Relaxed structures: I41md NbP(101) on Pmmn Ag3Sn(100)

3 cells of NbP(101) on 2 of Ag3Sn(100), with [13-1] along [01-1]; the film is strained by +3.3% and +1.4% in the plane and −1.7% along its normal. The learned potential PET-MAD placed the film on the substrate, for up to three pairs of terminations. DFT then relaxed up to 6 Å on each side of the interface, with the rest of the substrate held and the rest of the film rigid, and the same atoms of each slab alone.

The interface (30 Ag, 24 Nb, 24 P and 10 Sn atoms), relaxed in r2SCAN+rVV10:
88
Lattice="5.1652 6.0215 0 -5.1652 6.0215 0 0 0 38.4" pbc="T T F"
Sn -4.267 6.025 7.516
Sn 0.898 6.025 7.516
Ag 0.903 3.01 7.757
Ag -1.718 4.535 7.773
Ag 3.447 4.535 7.773
Ag -1.718 7.51 7.772
Ag 3.447 7.51 7.772
Ag 0.903 9.031 7.757
Sn -0.892 3.013 10.132
Ag -3.458 4.561 10.113
Ag 1.707 4.561 10.113
Ag -0.854 6.023 10.12
Ag 4.311 6.023 10.12
Ag -3.455 7.484 10.113
Ag 1.71 7.484 10.113
Sn -0.892 9.035 10.132
Ag 0.894 3.011 12.521
Ag -1.74 4.516 12.521
Ag 3.425 4.516 12.521
Sn -4.296 6.021 12.521
Sn 0.869 6.021 12.521
Ag -1.74 7.527 12.521
Ag 3.425 7.527 12.521
Ag 0.894 9.032 12.521
Ag -3.378 4.532 14.832
Sn -0.783 2.933 14.872
Ag 1.697 4.528 14.879
Ag -0.81 6.063 14.916
Sn -0.895 8.996 14.868
Ag 4.319 5.984 14.961
Ag -3.365 7.431 15.019
Ag 1.832 7.46 15.053
Ag -1.582 4.409 17.069
Ag 0.775 9.242 17.074
Ag 3.263 4.54 17.192
Ag 0.963 2.925 17.254
Ag -1.676 7.259 17.545
Ag 3.69 7.334 17.493
Sn -4.131 5.994 17.63
Sn 1.017 6.566 17.784
P -0.666 3.035 19.298
P -2.25 9.036 19.324
P 1.147 9.008 19.489
Nb 1.161 4.71 19.82
Nb -2.339 4.817 19.825
Nb -0.534 10.805 19.803
Nb 1.139 1.578 20.506
Nb -0.591 7.569 20.549
Nb 2.874 7.573 20.551
P -0.571 5.254 21.545
P 2.872 5.258 21.543
P -4.033 5.292 21.572
P -0.57 2.023 22.356
P -2.311 8.036 22.357
P 1.142 8.029 22.377
Nb -2.302 3.87 22.86
Nb 1.144 3.87 22.862
Nb -0.578 9.886 22.862
Nb -0.583 6.638 23.657
Nb 2.871 6.643 23.657
Nb -4.022 6.652 23.672
P -0.579 4.325 24.705
P 2.865 4.325 24.705
P 1.143 10.346 24.705
P -0.579 1.078 25.518
P -2.3 7.099 25.518
P 1.143 7.099 25.518
Nb -2.299 2.919 25.996
Nb 1.144 2.919 25.996
Nb -0.577 8.941 25.996
Nb -4.02 5.724 26.824
Nb -0.576 5.724 26.824
Nb 2.867 5.724 26.824
P -0.579 3.365 27.801
P 2.865 3.365 27.801
P 1.143 9.387 27.801
P -2.298 6.169 28.722
P 1.145 6.169 28.722
P 4.589 6.169 28.722
Nb 1.146 2.043 29.183
Nb -0.576 8.065 29.183
Nb 2.867 8.065 29.183
Nb -4.018 4.688 29.801
Nb -0.574 4.688 29.801
Nb 2.869 4.688 29.801
P -0.585 2.605 30.984
P -2.306 8.627 30.984
P 1.137 8.627 30.984

The strained slab of I41md NbP(101) alone (24 Nb and 24 P atoms), relaxed in r2SCAN+rVV10:
48
Lattice="5.1652 6.0215 0 -5.1652 6.0215 0 0 0 25.6" pbc="T T F"
P -0.552 2.931 6.915
P -2.273 8.952 6.915
P 1.17 8.952 6.915
Nb -2.273 4.644 7.473
Nb 1.17 4.644 7.473
Nb -0.552 10.665 7.473
Nb 1.17 1.621 8.206
Nb -0.552 7.642 8.206
Nb 2.892 7.642 8.206
P -3.995 5.289 9.168
P -0.552 5.289 9.168
P 2.892 5.289 9.168
P -0.552 2.029 10.032
P -2.273 8.05 10.032
P 1.17 8.05 10.032
Nb -2.274 3.882 10.485
Nb 1.17 3.882 10.485
Nb -0.552 9.904 10.485
Nb -3.995 6.64 11.305
Nb -0.552 6.64 11.305
Nb 2.892 6.64 11.305
P -0.552 4.319 12.343
P 2.891 4.319 12.343
P 1.169 10.34 12.343
P -0.552 1.072 13.155
P -2.274 7.093 13.155
P 1.17 7.093 13.155
Nb -2.273 2.913 13.634
Nb 1.171 2.913 13.634
Nb -0.551 8.935 13.634
Nb -3.993 5.718 14.462
Nb -0.55 5.718 14.462
Nb 2.894 5.718 14.462
P -0.552 3.359 15.439
P -2.274 9.381 15.439
P 1.169 9.381 15.439
P -2.272 6.163 16.36
P 1.172 6.163 16.36
P 4.615 6.163 16.36
Nb 1.172 2.038 16.821
Nb -0.55 8.059 16.821
Nb 2.894 8.059 16.821
Nb -3.992 4.682 17.439
Nb -0.548 4.682 17.439
Nb 2.895 4.682 17.439
P -0.558 2.599 18.622
P -2.28 8.621 18.622
P 1.163 8.621 18.622

The interface (30 Ag, 24 Nb, 24 P and 10 Sn atoms), relaxed in r2SCAN+rVV10:
88
Lattice="5.1652 6.0215 0 -5.1652 6.0215 0 0 0 38.4" pbc="T T F"
Sn -4.267 6.025 7.7
Sn 0.898 6.025 7.7
Ag 0.903 3.01 7.941
Ag 0.903 9.031 7.941
Ag -1.718 4.535 7.957
Ag 3.447 4.535 7.957
Ag -1.718 7.51 7.956
Ag 3.447 7.51 7.956
Sn -0.892 3.013 10.316
Ag -3.458 4.561 10.297
Ag 1.707 4.561 10.297
Ag -0.854 6.023 10.305
Ag 4.311 6.023 10.305
Ag -3.455 7.484 10.297
Ag 1.71 7.484 10.297
Sn -0.892 9.035 10.316
Ag 0.894 3.011 12.706
Ag -1.74 4.516 12.706
Ag 3.425 4.516 12.706
Sn -4.296 6.021 12.706
Sn 0.869 6.021 12.706
Ag -1.74 7.527 12.706
Ag 3.425 7.527 12.706
Ag 0.894 9.032 12.706
Sn -0.892 3.031 15.033
Ag 1.798 4.569 15.041
Ag -3.486 4.504 15.112
Ag 4.279 6.044 15.13
Ag -3.418 7.497 15.088
Sn -0.799 8.948 15.128
Ag -0.9 6.01 15.154
Ag 1.754 7.473 15.21
Ag 0.817 3.119 17.209
Ag -1.825 4.546 17.44
Ag 3.459 4.533 17.418
Ag -1.939 7.508 17.559
Ag 3.557 7.479 17.556
Ag 0.853 8.825 17.566
Sn -4.336 6.014 17.749
Sn 0.858 5.874 18.005
P -2.536 3.106 19.442
P -0.936 9.123 19.436
P 0.841 3.038 19.591
P -0.862 5.851 20.247
P -4.326 5.822 20.325
P 2.539 5.861 20.254
Nb -0.903 1.659 20.729
Nb -2.582 7.678 20.72
Nb 0.841 7.738 20.695
Nb -2.591 4.449 21.538
Nb -0.899 10.474 21.531
Nb 0.837 4.485 21.552
P 0.84 2.142 22.582
P -0.876 8.158 22.562
P 2.552 8.158 22.565
P -0.89 4.922 23.39
P 2.565 4.921 23.39
P 0.835 10.941 23.376
Nb -2.605 6.771 23.862
Nb 0.838 6.773 23.867
Nb 4.278 6.77 23.863
Nb -2.607 3.526 24.683
Nb 0.837 3.525 24.683
Nb -0.885 9.547 24.683
P 0.837 1.186 25.713
P -0.885 7.208 25.713
P 2.558 7.208 25.713
P -0.885 3.914 26.531
P 2.558 3.914 26.531
P 0.837 9.935 26.531
Nb -2.606 5.772 26.977
Nb 0.838 5.772 26.977
Nb 4.281 5.772 26.977
Nb 0.839 2.577 27.878
Nb -0.883 8.599 27.878
Nb 2.561 8.599 27.878
P -4.327 6.207 28.746
P -0.883 6.207 28.746
P 2.56 6.207 28.746
P -0.882 3.046 29.867
P 2.562 3.046 29.867
P 0.84 9.068 29.867
Nb -2.605 4.968 30.057
Nb 0.839 4.968 30.057
Nb -0.883 10.99 30.057
Nb 0.841 1.425 30.758
Nb -0.881 7.447 30.758
Nb 2.563 7.447 30.758

The strained slab of I41md NbP(101) alone (24 Nb and 24 P atoms), relaxed in r2SCAN+rVV10:
48
Lattice="5.1652 6.0215 0 -5.1652 6.0215 0 0 0 25.6" pbc="T T F"
P -2.612 3.163 7.163
P 0.831 3.164 7.163
P -0.891 9.185 7.163
P -4.334 5.938 7.994
P -0.89 5.938 7.994
P 2.553 5.938 7.994
Nb -0.89 1.748 8.375
Nb -2.612 7.769 8.375
Nb 0.831 7.769 8.375
Nb -2.612 4.535 9.15
Nb 0.831 4.535 9.15
Nb -0.89 10.556 9.15
P 0.831 2.193 10.242
P -0.89 8.214 10.242
P 2.553 8.214 10.242
P -0.891 4.948 11.078
P 2.553 4.948 11.078
P 0.831 10.969 11.078
Nb -2.612 6.816 11.557
Nb 0.831 6.816 11.557
Nb 4.275 6.816 11.557
Nb -2.612 3.573 12.374
Nb 0.831 3.573 12.374
Nb -0.89 9.594 12.374
P 0.831 1.233 13.404
P -0.891 7.255 13.404
P 2.553 7.255 13.404
P -0.891 3.961 14.222
P 2.553 3.961 14.222
P 0.831 9.983 14.222
Nb -2.611 5.819 14.667
Nb 0.832 5.819 14.667
Nb 4.276 5.819 14.667
Nb 0.833 2.624 15.569
Nb -0.888 8.646 15.569
Nb 2.555 8.646 15.569
P -4.332 6.254 16.437
P -0.889 6.254 16.437
P 2.555 6.254 16.437
P -0.888 3.093 17.557
P 2.556 3.093 17.557
P 0.834 9.115 17.557
Nb -2.61 5.015 17.748
Nb 0.833 5.015 17.748
Nb 4.277 5.015 17.748
Nb 0.835 1.472 18.448
Nb -0.886 7.494 18.448
Nb 2.557 7.494 18.448
